Relaxed structures: amorphous SiO2/HfO2 with an oxide layer of 75% Ag and 25% Ac

Each slab has the added oxide between SiO2 below and HfO2 above. Learned potentials melted, quenched and relaxed it. DFT then relaxed only its middle, for up to 12 steps.

A slab (Ac2Ag6Hf24O102Si24), relaxed in r2SCAN:
158
Lattice="10.5 0 0 0 10.5 0 0 0 29" pbc="T T F"
O 2.196 9.582 5.382
O 3.457 1.497 5.522
O 4.907 9.695 5.541
O 2.229 6.995 5.667
O 3.56 4.339 5.765
O 10.252 8.343 5.898
Si 3.481 10.419 5.953
Si 1.383 8.343 6.101
O 7.583 8.795 6.152
Si 2.72 5.62 6.431
Si 3.714 2.834 6.451
Si 6.082 9.27 6.617
O 9.355 0.16 6.737
O 10.402 2.577 6.662
O 1.267 4.969 6.752
Si 9.071 9.065 6.808
O 5.261 2.635 6.972
O 6.335 0.138 7.433
Si 0.986 3.529 7.426
Si 9.438 1.567 7.518
O 2.467 2.821 7.548
O 5.471 8.047 7.481
O 3.37 10.364 7.593
O 7.912 2.169 7.671
O 3.667 6.087 7.678
O 1.453 8.596 7.707
Si 6.341 1.71 7.788
O 9.073 8.654 8.397
Si 4.519 7.212 8.49
Si 2.511 9.425 8.611
O 0.241 3.894 8.799
O 10.253 1.353 8.912
O 9.43 6.233 9.138
O 3.45 8.221 9.201
O 6.012 1.684 9.336
Si 8.903 7.693 9.699
O 5.119 6.46 9.835
O 1.757 10.223 9.755
Si 10.079 4.943 9.891
O 7.264 7.75 9.876
Si 0.593 0.78 10.126
Ag 2.987 5.854 10.567
O 1.346 2.061 10.791
Si 6.351 2.011 10.863
O 6.404 3.631 10.885
O 8.935 4.287 10.85
O 0.834 5.351 10.935
Si 6.241 7.099 10.914
O 9.541 7.979 11.109
O 10.054 0.135 11.157
O 7.788 1.448 11.438
O 5.028 1.379 11.544
Si 7.548 4.405 11.753
O 6.999 5.973 11.802
O 5.509 8.176 11.881
Si 9.099 0.868 12.261
Si 1.333 2.263 12.388
Si 0.841 5.286 12.634
O 1.585 3.804 12.839
O 10.293 1.926 12.876
Si 4.3 1.324 12.983
O 2.616 1.414 12.956
O 7.528 3.697 13.174
O 9.935 5.701 13.169
O 2.076 6.239 13.178
Si 5.165 8.72 13.413
O 8.679 10.412 13.441
Ac 9.108 7.992 13.503
O 4.684 10.306 13.508
O 4.802 2.566 13.832
O 3.835 7.93 13.889
O 1.169 8.571 14.194
Si 2.33 7.465 14.292
O 6.453 8.459 14.332
Hf 6.851 3.384 15.069
Ac 3.244 4.014 15.187
Ag 1.621 10.446 15.192
Ag 10.329 2.327 15.253
O 0.726 4.635 15.389
O 5.542 4.773 15.382
O 8.538 4.35 15.491
Ag 7.295 10.289 15.525
Si 9.808 5.257 15.84
O 2.469 6.805 15.786
O 9.333 6.861 15.778
Ag 4.471 0.044 16.07
O 2.172 1.807 16.141
O 8.238 1.76 16.052
Ag 6.035 6.878 16.121
O 5.507 2.075 16.193
O 9.829 5.294 17.507
O 7.684 8.877 17.468
O 3.352 9.126 17.461
O 3.562 3.665 17.723
Hf 2.318 7.405 17.713
O 7.178 3.599 17.782
Hf 8.68 2.128 17.941
Hf 8.882 7.209 17.883
O 0.315 8.216 17.858
O 0.148 2.841 18.014
Hf 2.067 2.136 18.097
Hf 5.431 2.503 18.07
O 7.056 6.371 18.143
O 4 6.528 18.406
O 6.831 1.171 18.692
O 9.257 0.391 18.773
O 3.978 1.274 18.788
O 1.651 5.825 18.923
O 1.635 0.434 18.99
Hf 7.315 9.784 19.158
Hf 0.079 4.581 19.27
Hf 3.494 4.915 19.339
Hf 0.196 9.59 19.314
Hf 3.617 9.877 19.289
Hf 7.351 4.884 19.353
O 5.398 3.909 19.728
O 9.09 5.973 19.663
O 5.447 9.077 19.713
O 1.939 3.446 19.823
O 8.836 3.378 19.79
O 2.062 8.553 19.799
O 8.897 8.571 19.801
O 0.177 9.904 21.443
O 3.674 9.903 21.443
O 7.176 9.904 21.445
O 0.177 4.656 21.461
O 3.676 4.655 21.462
O 7.179 4.657 21.461
O 0.177 7.378 21.644
O 3.679 7.378 21.646
O 7.178 7.378 21.645
O 0.179 2.133 21.652
O 3.681 2.131 21.651
O 7.18 2.133 21.653
Hf 1.93 3.247 21.947
Hf 5.429 3.247 21.948
Hf 8.929 3.249 21.947
Hf 1.928 8.495 21.928
Hf 5.429 8.495 21.927
Hf 8.929 8.494 21.928
Hf 0.179 0.658 23.031
Hf 3.679 0.657 23.03
Hf 7.18 0.658 23.032
Hf 0.178 5.914 23.041
Hf 3.678 5.915 23.041
Hf 7.178 5.915 23.042
O 1.926 4.623 23.416
O 5.428 4.623 23.416
O 8.927 4.623 23.417
O 1.929 9.87 23.396
O 5.427 9.869 23.394
O 8.931 9.867 23.395
O 1.93 1.808 23.467
O 5.431 1.807 23.47
O 8.929 1.807 23.469
O 1.927 7.064 23.461
O 5.428 7.065 23.463
O 8.928 7.064 23.463

A slab (Ac2Ag6Hf24O102Si24), relaxed in r2SCAN:
158
Lattice="10.5 0 0 0 10.5 0 0 0 29" pbc="T T F"
O 2.8 1.732 5.224
O 3.78 4.45 5.317
O 2.109 9.531 5.457
O 5.702 6.305 5.572
O 2.849 6.98 5.649
Si 3.501 2.99 6.006
Si 4.111 5.93 5.968
O 8.087 7.658 6.043
Si 2.239 0.499 6.155
Si 1.842 8.138 6.298
O 8.111 5.045 6.445
Si 7.133 6.383 6.444
O 0.204 7.961 6.355
O 4.866 2.257 6.497
O 0.777 1.049 6.582
O 9.102 10.183 6.56
Si 9.228 8.556 6.812
O 8.94 2.442 6.87
Si 9.775 1.052 7.169
O 2.535 3.349 7.271
O 3.264 0.193 7.436
Si 8.142 3.76 7.47
O 4.159 5.885 7.592
O 6.579 3.515 7.748
O 2.259 8.384 7.867
Si 5.511 2.351 7.971
O 6.653 6.576 7.987
O 4.837 8.443 8.001
Si 3.508 9.333 8.33
Si 5.133 6.892 8.435
O 8.918 8.432 8.403
O 6.283 1.079 8.617
O 9.939 0.973 8.789
Si 2.794 3.078 8.84
O 4.367 2.756 9.04
O 8.663 4.085 8.981
O 1.889 1.791 9.196
Si 0.672 0.978 9.877
O 2.46 4.288 9.864
Si 8.402 8.754 9.916
O 3.663 9.74 9.852
Ag 1.806 6.494 9.96
O 4.724 6.605 9.965
Si 6.84 0.934 10.141
O 0.902 9.893 10.09
O 6.445 4.689 10.181
O 7.987 10.304 10.152
Si 7.844 3.892 10.4
O 7.026 8.025 10.438
O 7.498 2.317 10.598
O 9.581 8.261 10.902
Si 5.397 5.545 11.002
O 5.566 0.597 11.097
Si 0.514 8.912 11.34
Si 4.283 10.13 11.286
O 0.648 1.533 11.411
Si 2.824 4.182 11.528
O 1.711 7.901 11.588
O 4.358 4.625 11.738
O 8.425 4.437 11.774
O 2.925 2.627 11.859
Si 6.355 7.993 11.933
O 4.909 8.787 12.014
O 3.014 0.14 12.152
Ag 10.391 4.832 12.166
O 6.034 6.418 12.22
O 1.88 5.158 12.289
Si 1.982 1.453 12.43
O 0.318 9.685 12.765
O 7.372 8.419 13.062
O 1.636 1.566 13.958
Ac 2.672 8.365 13.97
Ac 7.313 4.599 14.209
Si 10.229 9.978 14.278
O 9.369 0.815 14.386
Si 7.711 8.371 14.677
O 9.294 8.722 14.693
O 2.34 6.165 14.879
O 3.714 10.277 15.022
Ag 0.613 5.038 15.098
O 9.374 3.895 15.195
O 1.02 9.78 15.249
O 7.752 6.845 15.3
O 6.703 9.337 15.408
O 5.254 4.605 15.461
O 7.093 2.666 15.596
Hf 2.347 1.058 15.877
Hf 9.069 2.068 15.88
O 4.365 7.737 15.859
O 3.6 2.507 16.026
Hf 3.849 5.85 16.055
Hf 5.017 9.598 16.511
Hf 5.423 2.871 16.79
O 0.464 1.62 16.937
O 5.715 0.931 17.028
Hf 8.419 6.622 17.305
Ag 10.309 9.699 17.265
O 10.115 5.696 17.546
O 3.132 10.441 17.534
O 8.513 1.232 17.613
O 6.946 5.345 17.702
O 3.292 5.3 17.772
O 8.667 8.385 17.98
O 5.952 9.285 18.295
O 6.354 2.755 18.648
Hf 6.818 0.623 18.837
O 3.626 2.627 18.761
Hf 10.155 1.803 19.02
O 1.053 3.41 19.188
Ag 5.55 7.405 19.168
Hf 3.265 0.8 19.307
O 8.939 3.433 19.327
Hf 10.332 4.992 19.44
Hf 3.025 4.421 19.485
Hf 7.001 4.452 19.502
Ag 9.565 8.823 19.839
O 1.336 0.803 19.889
O 5.058 5.385 19.901
O 8.496 5.911 19.91
O 5.126 0.698 19.997
O 8.582 0.747 19.981
O 1.593 5.839 19.991
O 3.286 4.569 21.607
O 6.786 4.567 21.609
O 10.286 4.569 21.611
O 3.287 9.817 21.608
O 6.786 9.818 21.609
O 10.285 9.819 21.607
O 3.287 1.844 21.804
O 6.787 1.845 21.805
O 10.286 1.846 21.805
O 3.287 7.095 21.806
O 6.788 7.094 21.805
O 10.287 7.097 21.802
Hf 1.535 0.733 22.09
Hf 5.037 0.732 22.092
Hf 8.535 0.733 22.092
Hf 1.536 5.983 22.093
Hf 5.036 5.983 22.093
Hf 8.537 5.982 22.093
Hf 3.287 3.318 23.191
Hf 6.786 3.32 23.193
Hf 10.287 3.318 23.193
Hf 3.287 8.569 23.192
Hf 6.788 8.567 23.192
Hf 10.287 8.568 23.191
O 1.536 2.172 23.616
O 5.036 2.172 23.617
O 8.537 2.174 23.618
O 1.539 4.613 23.565
O 5.032 4.613 23.566
O 8.533 4.614 23.567
O 1.535 7.422 23.617
O 5.037 7.422 23.617
O 8.539 7.422 23.618
O 1.535 9.863 23.563
O 5.036 9.863 23.566
O 8.535 9.863 23.565

A slab (Ac2Ag6Hf24O102Si24), relaxed in r2SCAN:
158
Lattice="10.5 0 0 0 10.5 0 0 0 29" pbc="T T F"
O 2.996 5.014 5.122
O 5.366 3.873 5.522
O 5.246 6.572 5.462
Si 4.455 5.193 5.824
O 0.257 4.085 6.086
O 7.318 8.254 6.057
Si 1.819 4.564 6.189
O 7.016 1.911 6.261
O 10.146 8.079 6.411
Si 5.887 7.631 6.547
O 3.101 0.407 6.643
O 2.465 3.141 6.71
Si 5.922 2.995 6.782
O 4.772 8.794 6.8
O 1.563 6.036 6.853
Si 8.675 8.676 6.895
O 8.685 10.321 6.943
O 2.119 8.527 7.229
Si 8.118 1.306 7.295
Si 0.922 7.451 7.291
Si 3.167 1.871 7.391
O 9.255 2.443 7.406
Si 3.418 9.474 7.376
O 4.739 2.2 7.539
Si 10.026 3.853 7.539
O 4.248 5.209 7.482
O 6.521 4.073 7.873
O 9.201 5.213 7.94
O 6.17 6.789 7.92
O 8.483 7.932 8.32
Si 5.619 5.339 8.393
O 7.323 1.287 8.71
O 0.644 3.569 8.693
O 2.486 1.594 8.846
Si 9.276 6.598 8.839
O 0.328 7.123 8.785
O 3.622 9.763 8.978
O 5.764 5.499 9.976
O 8.552 6.144 10.219
Si 7.382 1.273 10.346
Si 2.4 1.815 10.414
Ag 0.17 4.487 10.499
Ag 1.945 6.62 10.541
Si 3.292 9.641 10.561
O 2.9 3.307 10.784
Si 7.019 6.143 10.835
O 6.649 2.616 10.897
O 1.927 8.895 10.902
O 6.695 10.392 10.871
O 8.882 1.308 10.994
O 0.946 1.411 11.001
O 3.364 0.694 11.153
O 6.809 7.688 11.173
O 4.545 8.929 11.317
Si 6.133 9.072 11.648
Si 10.151 1.659 11.907
O 3.29 5.662 11.986
Si 3.375 4.08 12.143
O 7.008 5.109 12.057
Si 6.447 3.57 12.216
O 10.271 3.248 12.348
O 4.846 3.533 12.532
Ag 0.73 8.32 12.63
O 6.253 9.223 13.242
O 2.327 3.506 13.278
O 10.189 0.888 13.36
Ag 3.331 7.263 13.429
O 7.251 3.037 13.465
Si 0.76 3.815 13.553
O 0.474 5.381 13.642
Ac 4.573 0.255 14.134
Ag 6.114 7.23 14.392
O 10.099 7.677 14.392
O 2.989 9.091 14.458
Si 10.028 6.102 14.81
Si 10.075 1.54 14.886
O 0.326 2.993 14.858
O 8.685 5.212 14.999
O 5.837 5.188 15.224
Hf 7.176 3.834 15.313
O 8.561 1.747 15.371
O 5.795 1.914 15.371
O 0.369 0.757 16.055
Ac 1.329 8.773 16.101
O 0.38 6.022 16.206
O 5.94 9.679 16.153
Hf 7.016 0.883 16.509
Ag 4.372 6.175 16.45
O 7.072 2.983 17.314
O 3.192 7.787 17.494
O 3.466 10.427 17.747
O 8.645 0.532 17.832
O 8.267 6.498 17.903
Hf 10.374 1.699 18.021
O 9.782 3.687 17.988
O 3.917 3.757 17.991
Hf 5.086 9.149 18.001
Hf 10.191 5.805 18.083
O 0.102 7.833 18.114
O 5.982 0.68 18.287
O 0.754 10.361 18.499
O 5.287 7.114 18.616
Hf 5.536 2.834 18.705
O 1.598 2.155 19
O 1.591 5.574 19.007
O 6.869 8.921 19.229
Si 0.271 8.97 19.219
O 6.578 4.676 19.349
Hf 7.115 6.785 19.396
Hf 3.152 7.15 19.435
Hf 2.67 0.271 19.471
Hf 8.302 3.636 19.538
Hf 2.672 3.871 19.482
Hf 7.708 0.24 19.599
O 9.436 1.831 19.909
O 4.112 9.093 19.93
O 4.017 1.972 19.972
O 6.933 2.121 20.019
O 9.259 5.394 20.011
O 1.674 8.721 19.969
O 9.409 9.204 20.023
O 3.938 5.408 20.104
O 8.126 0.207 21.643
O 8.127 3.684 21.644
O 2.888 7.195 21.649
O 8.139 7.195 21.639
O 2.875 0.207 21.654
O 2.876 3.685 21.652
O 0.156 0.197 21.849
O 5.404 0.197 21.848
O 0.156 3.69 21.85
O 5.405 3.69 21.848
O 0.166 7.194 21.84
O 5.415 7.194 21.836
Hf 4.287 1.944 22.139
Hf 9.539 1.943 22.133
Hf 4.3 5.443 22.13
Hf 9.552 5.442 22.126
Hf 4.299 8.945 22.132
Hf 9.552 8.944 22.124
Hf 1.629 0.195 23.24
Hf 6.882 0.196 23.232
Hf 1.631 3.69 23.239
Hf 6.883 3.69 23.232
Hf 1.637 7.192 23.233
Hf 6.889 7.193 23.224
O 2.925 1.946 23.621
O 8.176 1.945 23.612
O 2.934 5.443 23.603
O 8.184 5.442 23.595
O 2.933 8.946 23.604
O 8.184 8.947 23.593
O 0.482 1.943 23.662
O 5.734 1.945 23.661
O 0.492 5.446 23.657
O 5.744 5.448 23.653
O 0.492 8.94 23.656
O 5.745 8.941 23.654

A slab (Ac2Ag6Hf24O102Si24), relaxed in r2SCAN:
158
Lattice="10.5 0 0 0 10.5 0 0 0 29" pbc="T T F"
O 10.183 8.895 5.198
O 0.717 1.18 5.421
O 10.373 3.712 5.547
O 9.416 6.224 5.47
O 7.665 4.291 5.819
O 4.187 0.811 5.916
Si 0.645 10.102 5.893
O 5.076 3.48 5.961
Si 9.2 7.764 5.964
O 7.568 8.087 6.018
O 2.205 9.547 6.049
O 2.51 2.918 6.098
Si 9.216 4.729 6.123
Si 0.905 2.618 6.224
O 4.89 8.663 6.371
Si 3.995 2.358 6.49
O 5.842 6.102 6.529
Si 6.223 4.49 6.567
Si 3.746 9.859 6.59
Si 6.169 7.696 6.827
O 10.27 10.38 7.227
O 9.73 7.758 7.499
O 0.59 2.769 7.844
O 9.373 4.705 7.753
O 4.166 2.169 8.11
O 6.368 3.982 8.095
Si 9.988 9.17 8.241
O 3.679 10.112 8.21
O 6.127 0.39 8.392
O 6.428 7.874 8.45
Si 10.389 3.931 8.766
Si 4.596 0.791 8.873
O 0.977 9.071 8.861
O 8.571 9.499 8.918
O 0.974 5.013 9.255
Si 7.474 0.156 9.387
O 8.067 1.652 9.604
Si 6.035 4.358 9.632
O 5.45 5.855 9.755
Si 6.027 7.354 9.924
O 9.886 3.315 10.143
O 2.152 6.983 10.21
Si 1.42 8.434 10.28
O 4.599 0.786 10.449
O 7.44 4.137 10.388
O 4.95 3.47 10.467
Si 8.427 2.857 10.642
Si 1.565 5.527 10.653
O 4.894 8.266 10.655
O 7.337 7.313 10.861
O 2.522 9.433 10.876
O 7.176 10.158 10.892
O 2.615 4.442 11.206
O 0.189 8.325 11.359
Si 3.937 3.686 11.73
Si 3.764 8.757 11.69
O 0.506 5.795 11.874
Si 4.67 0.945 12.042
O 8.424 2.599 12.211
O 3.626 2.155 12.323
Si 10.482 7.199 12.546
Si 7.345 7.332 12.496
Si 7.267 10.299 12.518
O 6.123 1.005 12.748
O 4.091 10.066 12.655
O 3.243 7.751 12.797
O 8.906 7.026 12.918
Ag 6.962 4.045 13.023
O 4.541 4.375 13.014
O 6.796 8.79 12.992
O 6.436 6.188 13.109
O 8.627 0.084 13.285
Ag 9.945 2.14 13.65
O 0.715 7.606 13.919
Ac 4.323 6.319 14.382
Ac 2.014 9.774 14.364
Ag 9.068 4.999 14.508
Ag 2.93 3.003 14.82
O 1.167 1.727 14.991
Ag 9.383 9.789 15.066
O 6.035 7.307 15.588
Ag 0.047 6.975 15.942
O 3.742 9.516 15.89
O 4.021 4.399 15.969
O 9.857 3.819 16.337
O 0.625 9.322 16.287
O 7.586 5.177 16.402
Si 6.666 6.461 16.733
Hf 0.71 2.513 16.804
O 10.024 1.121 17.608
O 2.428 6.167 17.704
Hf 4 9.946 17.73
O 2.323 0.815 17.786
Hf 3.714 4.722 17.844
O 5.538 5.8 17.783
O 9.752 6.3 17.848
O 7.382 7.481 17.798
O 5.881 0.567 17.875
O 2.108 3.356 18.038
Hf 8.795 4.582 17.97
Hf 0.698 9.83 18.203
O 9.169 9.274 18.309
O 2.553 8.833 18.496
Hf 7.204 9.501 18.527
O 5.271 8.626 18.675
O 7.582 2.941 18.81
O 10.161 3.427 18.944
O 4.367 3.144 19.167
Hf 9.328 1.78 19.427
Hf 5.936 1.909 19.386
Hf 2.59 1.95 19.455
Hf 5.984 6.908 19.49
Hf 2.118 7.05 19.457
Hf 9.296 7.394 19.476
O 0.524 8.412 19.685
O 7.755 5.723 19.791
O 7.583 0.579 19.905
O 4.109 0.659 19.867
O 0.693 0.811 19.902
O 4.061 6.032 19.895
O 0.585 5.913 20.029
O 7.485 8.351 20.104
O 2.371 1.788 21.574
O 5.87 1.785 21.574
O 9.377 1.79 21.576
O 2.369 7.037 21.572
O 5.874 7.034 21.57
O 9.381 7.039 21.573
O 2.367 4.51 21.77
O 5.87 4.507 21.767
O 9.371 4.51 21.767
O 2.372 9.76 21.773
O 5.871 9.758 21.768
O 9.373 9.76 21.772
Hf 0.622 0.375 22.06
Hf 4.12 0.374 22.059
Hf 7.62 0.372 22.059
Hf 0.62 5.627 22.056
Hf 4.118 5.622 22.052
Hf 7.619 5.622 22.055
Hf 2.367 3.037 23.159
Hf 5.868 3.036 23.159
Hf 9.37 3.039 23.159
Hf 2.371 8.286 23.159
Hf 5.871 8.284 23.157
Hf 9.374 8.288 23.161
O 0.621 1.746 23.532
O 4.119 1.74 23.532
O 7.616 1.741 23.53
O 0.621 6.993 23.533
O 4.122 6.989 23.526
O 7.622 6.991 23.526
O 0.617 4.188 23.586
O 4.119 4.182 23.58
O 7.619 4.183 23.581
O 0.623 9.436 23.589
O 4.123 9.431 23.584
O 7.619 9.432 23.585

A slab (Ac2Ag6Hf24O102Si24), relaxed in r2SCAN:
158
Lattice="10.5 0 0 0 10.5 0 0 0 29" pbc="T T F"
O 1.71 0.561 5.345
O 2.025 3.406 5.472
O 2.77 6.049 5.735
O 9.518 6.581 5.725
O 8.828 3.955 5.783
O 4.935 7.755 5.848
O 10.242 9.147 5.819
O 2.35 8.626 5.853
Si 1.447 2 6.066
O 10.325 1.927 6.189
Si 1.227 9.735 6.188
O 7.623 1.511 6.293
Si 3.375 7.465 6.303
Si 2.111 4.739 6.449
O 7.717 8.217 6.399
Si 9.323 7.994 6.507
Si 8.882 2.516 6.56
Si 9.522 5.212 6.567
Si 6.15 8.318 6.819
O 0.576 4.932 6.947
O 5.924 9.937 6.912
Si 6.875 0.625 7.46
O 2.175 1.933 7.523
O 3.033 4.495 7.744
O 1.116 10.161 7.778
O 8.635 5.38 7.935
O 3.365 7.484 7.928
O 9.944 7.774 8.013
O 8.842 2.826 8.158
O 5.944 7.46 8.199
O 8.086 10.448 8.305
O 5.98 1.523 8.452
Si 1.67 0.915 8.675
Si 8.258 4.146 8.91
Si 4.543 7.228 9.018
O 6.67 3.954 9.133
Si 3.331 4.435 9.339
Si 5.791 2.686 9.547
O 2.844 0.142 9.557
O 0.682 1.666 9.629
O 4.252 3.148 9.622
Si 9.955 7.993 9.597
O 4.196 5.812 9.748
O 9.663 9.529 9.896
Si 8.363 10.436 9.932
O 4.459 8.418 10.147
O 2.057 4.278 10.323
O 8.832 7.102 10.292
O 8.826 4.531 10.387
O 0.898 7.975 10.362
O 8.91 1.264 10.707
Si 3.631 9.77 10.671
O 6.315 2.11 10.937
O 7.252 9.751 10.873
Si 10.484 1.413 11.069
Si 8.301 5.87 11.217
O 6.728 5.867 11.441
O 4.569 0.264 11.473
O 0.638 0.055 11.74
Si 1.073 8.957 11.69
O 0.256 2.821 11.823
Si 1.416 3.985 11.816
O 2.697 9.042 11.803
Si 5.568 1.352 12.155
O 0.999 5.469 12.33
Si 7.384 9.637 12.541
Ac 4.987 6.8 12.629
O 9.049 6.074 12.652
O 2.455 3.452 12.892
O 0.487 8.04 12.906
O 6.619 8.32 13.028
O 6.603 0.499 13.051
O 4.89 2.449 13.053
Si 0.027 6.455 13.197
O 8.841 9.726 13.155
Hf 3.523 2.868 14.43
O 4.355 8.389 14.518
O 1.649 10.37 14.685
O 4.414 4.609 14.783
O 0.116 6.342 14.79
O 4.189 1.079 15.237
Ac 10.001 9.716 15.153
Ag 3.124 6.306 15.251
Ag 6.278 0.997 15.545
Ag 0.902 4.507 15.484
Hf 3.258 9.781 15.488
Ag 6.135 8.622 15.698
O 1.967 2.719 15.931
O 8.315 0.891 16.089
Ag 5.588 3.789 16.362
O 2.339 8.113 16.386
Ag 5.14 6.652 17.315
O 3.157 0.009 17.505
O 10.277 8.5 17.519
O 7.305 8.674 17.522
O 7.285 5.811 17.581
O 0.014 0.863 17.743
Hf 2.124 1.843 17.717
O 3.086 5.724 17.675
O 10.388 5.907 17.765
Hf 8.495 1.7 17.853
O 6.775 2.872 17.915
Hf 1.56 7.13 17.866
Hf 8.716 7.233 18.09
O 3.781 2.837 18.195
O 9.027 3.433 18.76
O 1.426 3.384 18.891
Hf 7.083 4.498 19.027
O 5.013 8.382 19.031
Hf 0.006 9.856 19.113
Hf 3.331 4.463 19.171
O 1.744 8.615 19.2
Hf 10.479 4.633 19.336
Hf 3.541 9.729 19.308
Hf 6.76 9.321 19.422
O 8.452 0.513 19.454
O 1.753 0.608 19.65
O 5.229 5.127 19.622
O 8.746 8.562 19.587
O 5.287 0.314 19.68
O 8.666 5.833 19.697
O 1.671 5.853 19.707
O 3.431 2.332 21.266
O 6.932 2.339 21.271
O 10.425 2.336 21.26
O 3.44 7.581 21.261
O 6.947 7.587 21.265
O 10.43 7.582 21.256
O 3.437 5.053 21.462
O 6.936 5.06 21.468
O 10.435 5.054 21.458
O 3.438 10.305 21.453
O 6.936 10.309 21.461
O 10.433 10.308 21.45
Hf 1.684 0.921 21.739
Hf 8.684 0.928 21.745
Hf 1.685 6.167 21.743
Hf 8.689 6.175 21.747
Hf 5.187 0.924 21.752
Hf 5.187 6.172 21.75
Hf 10.432 3.583 22.85
Hf 3.438 8.835 22.844
Hf 6.941 8.837 22.85
Hf 10.436 8.836 22.84
Hf 3.432 3.582 22.854
Hf 6.933 3.589 22.858
O 1.677 2.287 23.215
O 5.179 2.29 23.227
O 8.685 2.294 23.223
O 1.686 7.539 23.209
O 5.191 7.54 23.22
O 8.696 7.543 23.222
O 1.683 4.73 23.277
O 5.18 4.733 23.282
O 8.686 4.737 23.279
O 1.687 9.981 23.265
O 5.186 9.981 23.274
O 8.689 9.987 23.272

A slab (Ac2Ag6Hf24O102Si24), relaxed in r2SCAN:
158
Lattice="10.5 0 0 0 10.5 0 0 0 29" pbc="T T F"
O 8.546 9.016 5.193
O 9.991 1.163 5.39
O 8.214 6.169 5.423
O 1.482 3.083 5.819
O 9.409 3.753 5.836
Si 9.007 10.452 5.945
O 6.736 4.058 6.019
Si 7.879 7.685 5.957
O 2.165 5.665 6.102
O 6.249 7.796 6.112
O 7.59 0.715 6.162
Si 10.462 2.546 6.179
Si 8.198 4.75 6.266
O 4.088 3.887 6.439
O 3.49 7.952 6.406
Si 2.477 4.132 6.587
O 5.176 10.099 6.628
Si 4.969 8.501 6.85
Si 2.273 7.023 7
O 0.841 7.789 7.05
Si 5.566 3.624 7.068
Si 6.334 0.602 7.18
O 9.816 9.944 7.27
O 5.664 2.043 7.38
O 8.616 7.689 7.395
O 10.492 2.224 7.762
Si 10.016 8.405 7.771
O 8.33 4.993 7.883
O 2.137 4.033 8.172
O 4.992 8.235 8.439
O 6.987 0.029 8.545
O 5.89 4.426 8.466
O 2.608 6.528 8.525
Si 7.31 4.896 9.147
Si 0.051 1.794 9.313
O 10.197 8.322 9.345
Si 2.193 5.174 9.36
O 9.21 0.973 9.568
O 1.357 0.872 9.768
Si 4.305 8.563 9.847
O 2.708 9.02 9.783
Si 7.772 0.367 9.919
O 7.499 6.261 9.985
O 7.648 3.655 10.128
O 0.804 5.429 10.197
O 10.447 3.072 10.269
O 3.193 4.686 10.516
O 4.674 7.208 10.648
O 8.205 9.519 10.709
O 4.972 9.78 10.719
Si 1.826 10.081 10.675
Si 9.651 8.787 10.788
O 6.929 1.312 10.898
O 5.277 3.391 11.122
Si 0.037 4.388 11.21
Si 6.8 2.883 11.3
O 0.447 9.561 11.387
Si 8.166 6.402 11.471
O 9.101 5.072 11.734
O 9.306 7.518 11.697
Si 4.096 4.266 11.79
O 2.8 10.373 11.982
Si 5.237 7.037 12.161
Si 4.425 9.94 12.272
O 6.865 6.801 12.376
O 0.625 3.875 12.607
O 4.619 5.607 12.572
Ag 1.8 1.896 12.779
O 7.281 3.141 12.802
O 4.707 8.411 12.886
O 3.45 3.404 12.985
O 4.967 0.547 13.239
Ag 6.826 0.594 14.123
Ag 5.329 2.857 14.208
Ac 9.281 3.519 14.237
O 8.74 1.158 14.734
Ag 3.055 4.7 14.742
O 3.57 6.832 14.937
O 8.239 8.693 14.947
Ag 2.09 8.368 15.032
O 9.385 5.682 15.361
O 0.621 2.791 15.691
O 6.178 6.21 15.657
O 0.566 9.588 15.83
Hf 8.107 7.036 15.919
Si 4.817 7.127 15.902
Hf 9.177 10.173 15.878
O 5.259 8.678 16.121
Ag 6.303 2.179 16.86
Ac 0.706 5.485 17.177
O 9.588 7.81 17.263
Hf 1.16 2.107 17.412
O 4.409 6.595 17.411
O 7.702 10.393 17.36
O 2.425 3.727 17.453
O 7.681 4.27 17.475
O 2.215 0.27 17.63
O 1.931 7.524 17.681
O 10.107 0.575 17.752
O 7.134 7.348 17.796
Hf 0.839 9.183 17.918
Hf 6.011 9.318 17.867
O 5.105 0.595 18.133
O 5.082 3.65 18.091
Hf 6.032 5.411 18.109
O 10.37 3.237 18.417
O 9.781 5.764 19.078
Hf 3.469 0.21 19.189
Hf 8.65 0.267 19.181
Hf 3.439 3.954 19.186
Hf 8.693 3.953 19.163
Hf 3.345 7.215 19.165
Hf 8.7 7.417 19.18
O 4.582 8.847 19.176
O 9.92 9.097 19.432
O 2.521 2.072 19.592
O 7.814 2.08 19.603
O 2.124 5.54 19.593
O 4.666 5.651 19.617
O 7.33 9.206 19.641
O 7.346 5.591 19.711
O 2.127 9.123 19.668
O 3.354 0.343 21.315
O 8.606 0.345 21.323
O 3.353 3.847 21.317
O 8.603 3.849 21.323
O 3.355 7.346 21.315
O 8.606 7.345 21.322
O 0.826 0.35 21.514
O 6.079 0.352 21.514
O 0.825 3.85 21.512
O 6.078 3.852 21.515
O 0.827 7.349 21.514
O 6.079 7.352 21.516
Hf 1.941 2.101 21.799
Hf 7.193 2.101 21.806
Hf 1.942 5.6 21.8
Hf 7.193 5.601 21.808
Hf 1.943 9.1 21.8
Hf 7.194 9.101 21.807
Hf 4.605 0.349 22.9
Hf 9.858 0.35 22.907
Hf 4.606 3.85 22.901
Hf 9.858 3.849 22.906
Hf 9.858 7.349 22.906
Hf 4.606 7.35 22.901
O 0.504 2.101 23.328
O 3.311 2.098 23.27
O 5.752 2.1 23.328
O 8.562 2.101 23.279
O 0.506 5.599 23.326
O 3.313 5.601 23.271
O 5.753 5.6 23.329
O 8.563 5.602 23.282
O 0.505 9.101 23.326
O 3.312 9.098 23.273
O 5.752 9.102 23.328
O 8.564 9.097 23.28
